Relaxed surfaces of PbWO4 (I41/a)

Miller indices refer to the conventional cell with roughly a = 5.5 Å, c = 12.0 Å. A slab's termination, or an adsorbate's site, needn't be the most stable one. Unless it was free, the lattice is the bulk crystal's, which may come from another functional.

A (001) slab (16 O, 4 Pb and 4 W atoms), relaxed in r2SCAN:
24
Lattice="5.4813 0 0 0 5.4813 0 0 0 25.7423" pbc="T T F"
O 1.13 3.265 7.502
O 4.351 4.957 7.502
Pb 2.741 1.37 8.456
W 0 4.111 8.531
O 4.55 2.832 9.462
O 0.931 5.39 9.462
O 1.905 2.783 10.318
O 3.576 5.439 10.318
W 2.741 4.111 11.233
Pb 0 1.37 11.353
O 3.97 3.383 12.275
O 1.512 4.839 12.275
O 3.97 0.642 13.468
O 1.512 2.098 13.468
Pb 0 4.111 14.389
W 2.741 1.37 14.51
O 1.905 0.042 15.424
O 3.576 2.699 15.424
O 4.55 0.092 16.28
O 0.931 2.649 16.28
W 0 1.37 17.211
Pb 2.741 4.111 17.286
O 1.13 0.525 18.24
O 4.351 2.216 18.24

A (101) slab (24 O, 6 Pb and 6 W atoms), relaxed in r2SCAN:
36
Lattice="5.4813 0 0 -2.7407 6.6097 0 0 0 28.4568" pbc="T T F"
O 0.421 3.398 7.447
Pb 4.192 1.336 7.586
O 2.15 5.648 7.979
O -0.498 6.596 8.392
W 1.514 4.113 8.613
O 2.887 2.942 8.844
O -0.012 1.413 9.533
W 1.348 0.253 9.885
O 0.657 4.335 10.18
O -2.078 5.378 10.611
O 2.544 0.895 11.032
Pb 4.168 3.018 11.111
Pb 1.372 5.685 12.379
O 0.117 1.229 12.473
O 2.123 3.276 12.885
O -0.593 4.241 13.31
W 1.388 1.811 13.587
O 2.681 0.608 13.911
O 2.801 5.793 14.546
W -1.388 4.59 14.87
O 0.593 2.16 15.147
O 3.358 3.125 15.571
O -0.117 5.172 15.983
Pb 4.109 0.716 16.078
Pb 1.313 3.383 17.345
O 2.937 5.506 17.424
O 2.078 1.023 17.846
O -0.657 2.066 18.276
W -1.348 6.148 18.572
O 0.012 4.988 18.924
O 2.594 3.459 19.613
W 3.967 2.288 19.844
O -2.243 6.414 20.065
O 3.331 0.753 20.478
Pb 1.29 5.065 20.871
O -0.421 3.003 21.01

A (213) slab (40 O, 10 Pb and 10 W atoms), relaxed in r2SCAN:
60
Lattice="7.1554 0 0 2.0995 12.0755 0 0 0 26.8128" pbc="T T F"
O 5.257 3.093 7.681
O 1.17 3.347 8.645
Pb 1.779 1.016 8.651
O 3.394 5.027 9.201
O 6.539 1.198 9.304
W 5.362 2.564 9.299
O 5.127 10.89 9.333
O 3.701 1.955 9.753
W 1.783 4.588 9.752
O 7.886 6.053 9.754
Pb 5.402 6.238 10.095
O 5.871 3.972 10.362
O 8.299 10.848 10.416
Pb 1.671 8.425 10.53
O 6.472 8.735 10.735
O 1.346 0.599 10.946
W 5.385 10.174 10.908
W 6.816 0.097 11.42
O 1.817 3.834 11.39
O 3.8 9.529 11.443
O 3.222 6.354 11.69
O 5.751 1.516 11.819
O 5.924 11.431 12.069
Pb 3.209 1.799 12.229
O 6.157 6.315 12.398
Pb 6.802 3.687 12.805
O 8.45 8.043 12.848
O 9.086 11.372 13
O 4.301 4.177 13.211
W 3.274 5.619 13.302
W 6.838 7.551 13.511
O 5.811 8.993 13.602
O 1.026 1.799 13.812
O 1.662 5.127 13.965
Pb 3.31 9.484 14.008
O 3.955 6.856 14.415
Pb 6.903 11.371 14.584
O 4.187 1.74 14.743
O 4.361 11.655 14.994
O 6.89 6.816 15.123
W 1.196 0.998 15.393
O 6.312 3.642 15.37
O 8.295 9.337 15.423
O 6.666 0.496 15.867
W 4.726 2.997 15.905
O 3.64 4.436 16.078
Pb 1.285 4.746 16.282
O 1.813 2.322 16.397
O 4.24 9.198 16.451
Pb 4.71 6.933 16.717
O 2.226 7.117 17.059
W 8.328 8.583 17.06
O 6.411 11.215 17.059
O 4.985 2.281 17.48
W 4.75 10.606 17.514
O 3.573 11.973 17.508
O 6.718 8.143 17.611
Pb 6.233 0.079 18.161
O 1.786 9.823 18.168
O 4.855 10.077 19.132

A (112) slab (32 O, 8 Pb and 8 W atoms), relaxed in r2SCAN with the first 22 atoms held:
48
Lattice="7.1554 0 0 0 7.7518 0 0 0 28.0175" pbc="T T F"
O 6.203 7.275 11.548
O 1.305 1.32 11.701
O 5.822 2.415 12.139
W 6.845 0.969 12.38
Pb 3.267 2.907 12.38
Pb 6.845 4.845 12.38
W 3.267 6.783 12.38
O 4.29 5.337 12.621
O 1.652 6.432 13.059
O 3.909 0.477 13.211
O 1.119 3.258 13.886
O 6.894 0.618 14.131
O 4.103 3.399 14.806
O 6.361 5.196 14.959
O 3.723 6.291 15.397
Pb 4.745 0.969 15.638
W 1.168 2.907 15.638
W 4.745 4.845 15.638
Pb 1.168 6.783 15.638
O 2.19 1.461 15.879
O 6.707 2.556 16.317
O 1.81 4.353 16.469
O 5.216 3.012 7.557
O 1.181 3.447 8.433
O 3.441 5.206 8.604
O 0.765 6.343 8.905
Pb 1.692 1.128 9.203
W 1.813 4.906 9.214
Pb 5.409 6.615 9.23
W 5.394 2.875 9.25
O 6.521 1.486 9.537
O 3.788 2.386 9.914
O 5.923 4.477 9.988
O 3.236 7.151 10.632
O 1.835 4.532 10.978
O 6.177 7.096 17.04
O 4.777 4.477 17.385
O 2.09 7.15 18.029
O 4.224 1.49 18.103
O 1.491 2.39 18.481
W 2.619 1.001 18.767
Pb 6.32 2.747 18.815
Pb 2.603 5.013 18.788
W 6.2 6.722 18.804
O 0.092 5.284 19.113
O 4.571 6.422 19.413
O 6.831 0.429 19.584
O 2.796 0.864 20.46
